Relaxed surfaces of La6Ni3Pd3P16S (P-43n)

Miller indices refer to the conventional cell with roughly a = 10.3 Å. A slab's termination, or an adsorbate's site, needn't be the most stable one. Unless it was free, the lattice is the bulk crystal's, which may come from another functional.

A (100) slab (12 La, 6 Ni, 32 P, 6 Pd and 2 S atoms), relaxed in r2SCAN with the first 29 atoms held:
58
Lattice="10.3229 0 0 0 10.3229 0 0 0 24.6634" pbc="T T F"
P 2.159 2.029 10.222
P 8.164 8.293 10.222
Ni 2.581 0 10.952
Ni 7.742 0 10.952
La 5.161 2.152 10.952
Pd 0 2.581 10.952
La 2.152 5.161 10.952
S 5.161 5.161 10.952
La 8.171 5.161 10.952
Pd 0 7.742 10.952
La 5.161 8.171 10.952
P 8.164 2.029 11.682
P 2.159 8.293 11.682
P 3.003 0.73 12.981
P 7.32 9.593 12.981
La 0 0 13.104
P 0.73 3.132 13.111
P 9.593 7.191 13.111
P 2.943 2.943 13.17
P 7.38 7.38 13.17
Pd 5.161 0 13.533
Ni 0 5.161 13.533
P 8.105 2.218 13.895
P 2.218 8.105 13.895
P 8.293 4.432 13.955
La 5.161 5.161 13.962
P 2.029 5.891 13.955
P 5.891 2.159 14.084
P 4.432 8.164 14.084
P 2.223 2.247 8.034
P 4.422 2.203 7.98
P 2.064 4.448 7.996
La 5.161 5.161 7.984
P 8.259 5.875 7.996
P 5.9 8.12 7.98
P 8.1 8.076 8.034
Pd 5.161 0 8.432
Ni 0 5.161 8.466
La 0 0 8.641
P 7.346 3.013 8.674
P 2.977 7.31 8.674
P 9.531 3.144 8.764
P 0.792 7.179 8.764
P 7.306 0.814 8.905
P 3.016 9.509 8.905
P 3.16 3.024 15.522
P 7.163 7.299 15.522
La 7.342 0.108 15.855
La 10.151 2.985 15.9
La 0.172 7.337 15.9
La 2.981 10.215 15.855
Ni 5.316 2.73 16.036
Ni 5.007 7.593 16.036
S 0 0 16.072
Pd 7.546 5.025 16.08
Pd 2.777 5.298 16.08
P 7.299 2.848 16.949
P 3.024 7.475 16.949

A (100) slab (12 La, 6 Ni, 32 P, 6 Pd and 2 S atoms), relaxed in r2SCAN with the first 18 atoms held:
58
Lattice="10.3229 0 0 0 10.3229 0 0 0 25.9629" pbc="T T F"
P 8.164 2.029 11.682
P 2.159 8.293 11.682
P 3.003 0.73 12.981
P 7.32 9.593 12.981
La 0 0 13.104
P 0.73 3.132 13.111
P 9.593 7.191 13.111
P 2.943 2.943 13.17
P 7.38 7.38 13.17
Pd 5.161 0 13.533
Ni 0 5.161 13.533
P 8.105 2.218 13.895
P 2.218 8.105 13.895
P 8.293 4.432 13.955
La 5.161 5.161 13.962
P 2.029 5.891 13.955
P 5.891 2.159 14.084
P 4.432 8.164 14.084
P 2.062 4.523 7.772
P 8.215 5.829 7.914
P 5.83 8.132 7.865
La 5.133 5.3 7.987
P 8.029 8.027 8.052
Ni 10.299 5.074 8.35
P 3.083 2.826 8.519
P 2.917 7.268 8.648
Pd 5.029 10.214 8.649
P 7.249 2.96 8.654
P 9.476 3.049 8.684
La 10.089 10.182 8.737
P 0.714 7.105 8.76
P 2.851 9.472 8.831
P 7.17 0.778 8.965
P 2.095 1.953 10.194
P 8.151 8.261 10.257
La 8.171 5.106 10.83
La 2.165 5.158 10.809
Pd 10.306 2.595 10.912
La 5.12 8.154 10.874
Ni 2.639 10.311 10.926
La 5.216 2.204 10.957
S 5.163 5.179 10.966
Pd 10.321 7.714 10.963
Ni 7.764 10.316 10.985
P 3.096 3.021 15.489
P 7.15 7.273 15.52
La 7.329 0.1 15.925
La 10.158 2.986 15.9
La 0.165 7.376 15.906
La 3.081 10.25 15.942
Ni 5.195 2.598 16.029
Ni 4.994 7.536 16.027
S 0.045 0.019 16.073
Pd 7.552 5.023 16.129
Pd 2.766 5.307 16.075
P 7.261 2.818 16.98
P 3.005 7.459 16.951
P 5.703 1.698 17.977

A (110) slab (24 La, 12 Ni, 64 P, 12 Pd and 4 S atoms), relaxed in r2SCAN with the first 46 atoms held:
116
Lattice="10.3229 0 0 0 14.5988 0 0 0 28.7231" pbc="T T F"
Ni 2.581 3.65 11.561
Ni 7.742 3.65 11.561
Pd 2.581 10.949 11.561
Pd 7.742 10.949 11.561
P 2.218 0 12.074
P 7.38 7.299 12.074
P 9.593 7.391 12.249
P 4.432 14.507 12.249
P 7.32 1.699 12.48
P 2.159 5.601 12.48
P 2.029 8.906 12.572
P 7.191 12.992 12.572
La 0 2.128 13.083
La 5.161 5.171 13.083
La 5.161 9.428 13.083
La 0 12.471 13.083
Pd 5.161 1.825 13.386
Pd 0 5.475 13.386
Ni 0 9.124 13.386
Ni 5.161 12.774 13.386
P 3.003 2.731 13.512
P 8.164 4.569 13.512
P 8.293 9.939 13.604
P 3.132 11.959 13.604
P 0.73 10.261 15.119
P 5.891 11.637 15.119
S 0 0 15.211
La 3.01 0 15.211
La 7.313 0 15.211
P 8.105 3.137 15.211
P 2.943 4.162 15.211
La 2.152 7.299 15.211
S 5.161 7.299 15.211
La 8.171 7.299 15.211
P 2.943 10.437 15.211
P 8.105 11.462 15.211
P 5.891 2.961 15.302
P 0.73 4.338 15.302
P 3.132 2.639 16.818
P 8.293 4.66 16.818
P 8.164 10.03 16.909
P 3.003 11.868 16.909
Ni 5.161 1.825 17.036
Ni 0 5.475 17.036
Pd 0 9.124 17.036
Pd 5.161 12.774 17.036
P 0.803 2.745 7.782
P 2.943 3.151 7.83
P 8.105 4.149 7.83
P 5.964 4.555 7.782
P 8.088 10.393 7.822
P 2.927 11.505 7.822
P 5.94 9.966 7.902
P 0.778 11.932 7.902
S 5.328 0.007 8.009
S 0.166 7.293 8.009
La 2.411 0.034 8.063
La 7.572 7.265 8.063
La 8.179 0.042 8.246
La 3.017 7.257 8.246
P 3.098 9.981 9.427
P 8.259 11.917 9.427
P 8.172 2.755 9.533
P 3.01 4.544 9.533
Pd 0.001 1.802 9.803
Pd 5.162 5.497 9.803
Ni 5.124 9.081 9.777
La -0.001 9.539 9.823
La 5.161 12.359 9.823
Ni 10.285 12.817 9.777
La 5.165 2.216 9.854
La 0.003 5.083 9.854
P 7.181 8.902 10.534
P 2.019 12.996 10.534
P 2.182 1.684 10.636
P 7.344 5.615 10.636
P 4.406 7.389 10.991
P 9.568 14.509 10.991
P 7.371 0.004 11.082
P 2.209 7.296 11.082
La 0.049 2.095 17.398
La 5.211 5.205 17.398
La 5.189 9.406 17.377
La 0.028 12.492 17.377
P 7.183 1.595 17.89
P 2.022 5.705 17.89
P 2.155 8.93 17.945
P 7.316 12.968 17.945
P 4.429 0.093 18.195
P 9.59 7.206 18.195
P 7.409 7.308 18.54
P 2.248 14.59 18.54
Ni 2.559 10.912 18.811
Ni 7.721 10.986 18.811
Pd 2.627 3.635 18.878
Pd 7.789 3.664 18.878
P 7.339 0.006 19.45
P 2.178 7.294 19.45
P 9.526 0.057 19.609
P 4.365 7.242 19.609
P 7.353 9.108 19.954
P 2.192 12.79 19.954
P 2.112 1.619 20.062
P 7.273 5.68 20.062
La 5.296 2.167 20.234
La 0.135 5.132 20.234
La 0.082 9.403 20.21
La 5.243 12.495 20.21
Ni 10.247 1.887 20.392
Ni 5.086 5.413 20.392
Pd 5.01 9.295 20.444
Pd 10.172 12.603 20.444
P 8.36 2.637 20.943
P 3.199 4.663 20.943
P 2.944 10.188 20.867
P 8.106 11.711 20.867

A (210) slab (36 La, 18 Ni, 96 P, 18 Pd and 6 S atoms), relaxed in r2SCAN with the first 89 atoms held:
174
Lattice="10.3229 0 0 0 23.0827 0 0 0 31.1079" pbc="T T F"
La 5.161 0.962 12.053
P 2.029 9.182 12.124
P 8.164 0.255 12.27
Pd 0 1.154 12.437
Pd 2.581 6.925 12.437
Pd 7.742 6.925 12.437
Pd 0 12.695 12.437
S 0 18.466 12.437
La 3.01 18.466 12.437
La 7.313 18.466 12.437
P 8.164 13.595 12.603
P 2.029 4.668 12.749
La 5.161 12.887 12.82
P 9.593 10.518 12.909
P 7.38 10.549 13.104
P 3.003 15.338 13.184
P 2.159 12.289 13.256
La 5.161 5 13.399
P 8.105 21.442 13.429
P 5.891 21.247 13.46
Ni 0 4.617 13.591
Pd 5.161 16.158 13.591
La 0 15.774 13.782
P 2.943 22.415 13.753
P 0.73 22.553 13.895
P 7.191 8.543 14.041
P 8.293 5.32 14.055
P 2.218 10.225 14.077
P 4.432 10.083 14.215
La 0 7.887 14.361
P 7.32 15.991 14.49
La 2.152 2.308 14.745
S 5.161 2.308 14.745
La 8.171 2.308 14.745
P 3.132 7.237 14.694
Ni 5.161 8.079 14.745
Ni 2.581 13.85 14.745
Ni 7.742 13.85 14.745
Ni 5.161 19.62 14.745
P 3.132 20.462 14.796
P 7.32 11.708 15
La 0 19.812 15.128
P 4.432 17.616 15.275
P 2.218 17.474 15.413
P 7.191 19.156 15.449
P 8.293 22.379 15.435
P 0.73 5.147 15.595
P 2.943 5.284 15.737
La 0 11.925 15.707
Ni 0 0 15.899
Pd 5.161 11.541 15.899
P 5.891 6.452 16.03
P 8.105 6.257 16.061
La 5.161 22.699 16.091
P 2.159 15.41 16.234
P 3.003 12.361 16.305
P 7.38 17.15 16.385
P 9.593 17.181 16.581
La 5.161 14.812 16.669
P 2.029 23.032 16.74
P 8.164 14.104 16.886
Pd 0 3.462 17.053
S 0 9.233 17.053
La 3.01 9.233 17.053
La 7.313 9.233 17.053
Pd 0 15.004 17.053
Pd 2.581 20.774 17.053
Pd 7.742 20.774 17.053
P 8.164 4.362 17.22
La 5.161 3.654 17.437
P 2.029 18.517 17.366
P 9.593 1.285 17.525
P 7.38 1.316 17.721
P 3.003 6.105 17.801
P 2.159 3.056 17.873
P 8.105 12.209 18.045
La 5.161 18.85 18.015
P 5.891 12.014 18.076
Pd 5.161 6.925 18.207
Ni 0 18.466 18.207
La 0 6.541 18.399
P 2.943 13.182 18.369
P 0.73 13.319 18.512
P 2.218 0.992 18.693
P 8.293 19.17 18.671
P 7.191 22.393 18.658
P 4.432 0.85 18.831
La 0 21.737 18.978
P 7.32 6.758 19.107
P 8.152 22.873 8.026
Pd 10.18 21.878 8.14
La 5.234 21.743 8.315
P 9.565 19.66 8.351
P 2.997 1.226 8.486
P 7.397 19.639 8.608
P 2.172 21.458 8.626
Pd 5.019 1.957 9.22
P 2.959 8.681 9.164
P 0.786 9.027 9.244
La 0.075 1.844 9.371
P 2.198 19.354 9.434
P 7.221 17.644 9.492
P 4.381 19.207 9.639
P 7.366 2.109 9.726
La 0.051 17.137 9.78
P 3.131 6.729 10.122
P 3.079 16.462 10.067
Ni 5.158 17.256 10.236
Ni 2.544 23.026 10.206
Ni 7.676 23.022 10.167
La 2.381 11.495 10.276
S 5.276 11.506 10.289
La 10.294 6.29 10.427
P 7.306 20.861 10.449
Ni 5.042 5.734 10.461
La 8.128 11.45 10.452
P 4.381 3.687 10.618
P 8.276 8.489 10.635
P 7.176 5.355 10.747
P 2.18 3.643 10.758
P 0.738 14.284 10.845
La 0.008 21.079 11.042
P 2.913 14.538 11.12
Ni 10.308 9.267 11.318
P 8.134 15.402 11.321
Pd 5.128 20.76 11.322
La 5.185 8.854 11.415
P 5.939 15.574 11.397
P 2.169 1.603 11.641
P 7.402 3.325 11.639
P 2.933 21.51 11.737
P 9.599 3.372 11.92
La 8.219 16.19 19.129
Ni 7.689 4.592 19.336
S 5.279 16.07 19.308
Ni 5.142 21.927 19.318
Ni 2.595 4.592 19.365
Ni 5.145 10.396 19.357
La 2.277 16.225 19.357
P 3.112 21 19.374
P 3.138 11.24 19.488
P 7.35 2.437 19.631
La 10.313 10.543 19.789
P 4.388 8.371 19.851
P 7.132 9.898 20.129
P 8.34 13.214 20.128
P 2.215 8.239 20.236
P 0.782 18.778 20.242
La 0.027 2.645 20.354
P 2.94 19.071 20.42
Pd 5.17 2.269 20.498
La 5.036 13.417 20.49
Ni 0.185 13.684 20.504
P 8.121 20.111 20.679
P 5.981 20.483 20.78
P 2.246 6.123 20.977
P 2.997 3.162 21.107
P 7.28 7.83 21.078
Pd 10.296 5.722 21.328
P 9.479 7.924 21.265
La 2.988 0.127 21.37
La 5.159 5.247 21.367
P 2.145 14.029 21.376
S 0.149 0.016 21.524
La 7.565 0.016 21.518
P 8.179 4.771 21.515
Pd 7.852 11.466 21.649
Pd 2.331 11.706 21.588
P 1.924 9.433 22.133
La 5.177 9.5 22.318
P 8.155 2.905 22.627
Ni 10.03 9.484 22.563
P 6.011 2.523 22.718
P 8.006 9.811 23.227

A (211) slab (36 La, 18 Ni, 96 P, 18 Pd and 6 S atoms), relaxed in r2SCAN with the first 66 atoms held:
174
Lattice="14.5988 0 0 0 17.8798 0 0 0 28.5689" pbc="T T F"
P 2.731 0.141 12.034
P 11.868 9.08 12.034
P 11.959 0.141 12.193
P 2.639 9.08 12.193
La 7.299 7.202 12.32
La 7.299 16.142 12.32
P 14.507 1.997 12.472
P 0.091 10.937 12.472
La 0 7.698 13.021
P 4.162 7.659 12.966
P 10.437 7.659 12.966
La 0 16.637 13.021
P 4.162 16.599 12.966
P 10.437 16.599 12.966
La 5.171 1.738 13.549
La 9.428 1.738 13.549
La 5.171 10.678 13.549
La 9.428 10.678 13.549
Pd 1.825 1.49 13.724
Ni 12.774 1.49 13.724
P 8.906 4.977 13.744
Ni 1.825 10.43 13.724
Pd 12.774 10.43 13.724
P 5.692 13.917 13.744
P 5.601 4.977 13.903
P 8.998 13.917 13.903
P 2.731 6.307 13.996
P 11.959 6.456 14.048
P 11.868 15.247 13.996
P 2.639 15.396 14.048
P 0 4.679 14.186
P 0 13.619 14.186
S 7.299 0 14.778
P 7.299 3.842 14.778
Ni 3.65 4.47 14.778
Pd 10.949 4.47 14.778
S 7.299 8.94 14.778
P 7.299 12.782 14.778
Pd 3.65 13.41 14.778
Ni 10.949 13.41 14.778
P 12.992 3.327 14.911
P 1.607 12.267 14.911
P 1.699 3.476 14.964
P 12.9 12.416 14.964
P 11.637 0.496 15.321
P 2.961 9.436 15.321
P 2.961 0.347 15.426
P 11.637 9.287 15.426
Pd 1.825 7.45 15.831
Ni 12.774 7.45 15.831
Ni 1.825 16.39 15.831
Pd 12.774 16.39 15.831
P 14.507 6.1 15.891
P 0.091 15.04 15.891
La 5.171 7.202 16.006
La 9.428 7.202 16.006
La 5.171 16.142 16.006
La 9.428 16.142 16.006
P 4.569 3.12 16.249
P 10.03 12.06 16.249
P 9.939 3.12 16.407
P 4.66 12.06 16.407
La 0 1.242 16.535
La 0 10.182 16.535
P 7.391 4.977 16.686
P 7.208 13.917 16.686
P 9.932 6.231 7.892
P 4.667 15.171 7.892
P 4.597 6.282 8.019
P 10.002 15.222 8.019
P 7.091 8.478 8.609
P 7.508 17.418 8.609
P 3.21 4.768 8.693
P 11.296 4.774 8.666
P 3.303 13.714 8.666
P 11.389 13.708 8.693
La 7.234 4.599 8.876
La 7.365 13.539 8.876
P 12.959 1.849 9.415
La 2.244 7.709 9.447
La 12.231 7.664 9.422
P 1.64 10.789 9.415
La 2.368 16.604 9.422
La 12.355 16.649 9.447
P 1.746 1.798 9.512
P 12.853 10.738 9.512
Ni 5.531 7.509 9.638
Pd 8.911 7.517 9.618
Ni 9.068 16.449 9.638
Pd 5.688 16.457 9.618
P 4.53 3.339 9.708
P 10.068 12.279 9.708
P 9.938 3.477 9.775
P 4.66 12.417 9.775
P 7.279 1.752 9.886
P 7.32 10.692 9.886
P 0 0.899 10.53
S 14.567 6.092 10.537
P 0 9.839 10.53
S 0.032 15.032 10.537
Ni 3.675 1.501 10.595
Pd 10.907 1.485 10.581
Pd 3.692 10.425 10.581
Ni 10.924 10.441 10.595
P 8.835 0.438 10.763
P 5.652 0.594 10.81
P 5.764 9.378 10.763
P 8.947 9.534 10.81
P 4.299 6.443 11.127
P 10.3 15.383 11.127
P 10.254 6.319 11.205
P 4.344 15.259 11.205
La 2.059 4.191 11.504
La 12.51 4.196 11.499
La 2.089 13.135 11.499
La 12.54 13.131 11.504
Pd 5.452 4.452 11.633
Ni 9.115 4.473 11.628
Ni 5.484 13.412 11.628
Pd 9.147 13.392 11.633
P 7.385 3.143 11.698
P 7.213 12.082 11.698
P 3.129 1.725 17.131
P 11.448 1.732 17.14
P 3.15 10.672 17.14
P 11.47 10.665 17.131
La 7.276 1.752 17.159
La 7.323 10.692 17.159
La 12.486 4.633 17.796
La 2.084 4.689 17.843
La 2.113 13.573 17.796
La 12.515 13.629 17.843
Pd 5.414 4.502 17.937
Ni 9.148 4.458 17.936
Ni 5.451 13.397 17.936
Pd 9.185 13.442 17.937
P 13.069 7.933 17.993
P 1.53 16.873 17.993
P 9.955 0.4 18.183
P 4.667 0.485 18.209
P 1.662 7.933 18.164
P 4.643 9.34 18.183
P 9.932 9.425 18.209
P 12.937 16.873 18.164
Pd 10.941 7.296 18.63
Ni 3.716 7.434 18.613
P 7.309 7.634 18.566
Pd 3.658 16.236 18.63
Ni 10.883 16.374 18.613
P 7.289 16.574 18.566
S 14.588 2.758 19.061
S 0.011 11.697 19.061
P 8.984 6.274 19.215
P 14.592 6.952 19.214
P 5.615 15.214 19.215
P 0.007 15.892 19.214
P 5.508 6.478 19.267
P 9.09 15.417 19.267
Ni 5.544 1.674 19.732
P 10.326 3.585 19.703
Ni 9.055 10.613 19.732
P 4.273 12.524 19.703
La 2.381 1.137 19.831
Pd 8.872 1.705 19.811
P 4.241 3.431 19.822
La 12.217 10.076 19.831
Pd 5.727 10.645 19.811
P 10.358 12.371 19.822
La 12.116 1.235 19.868
La 2.483 10.175 19.868
P 7.11 0.251 20.147
P 7.489 9.191 20.147
La 7.237 4.38 20.382
La 7.362 13.32 20.382
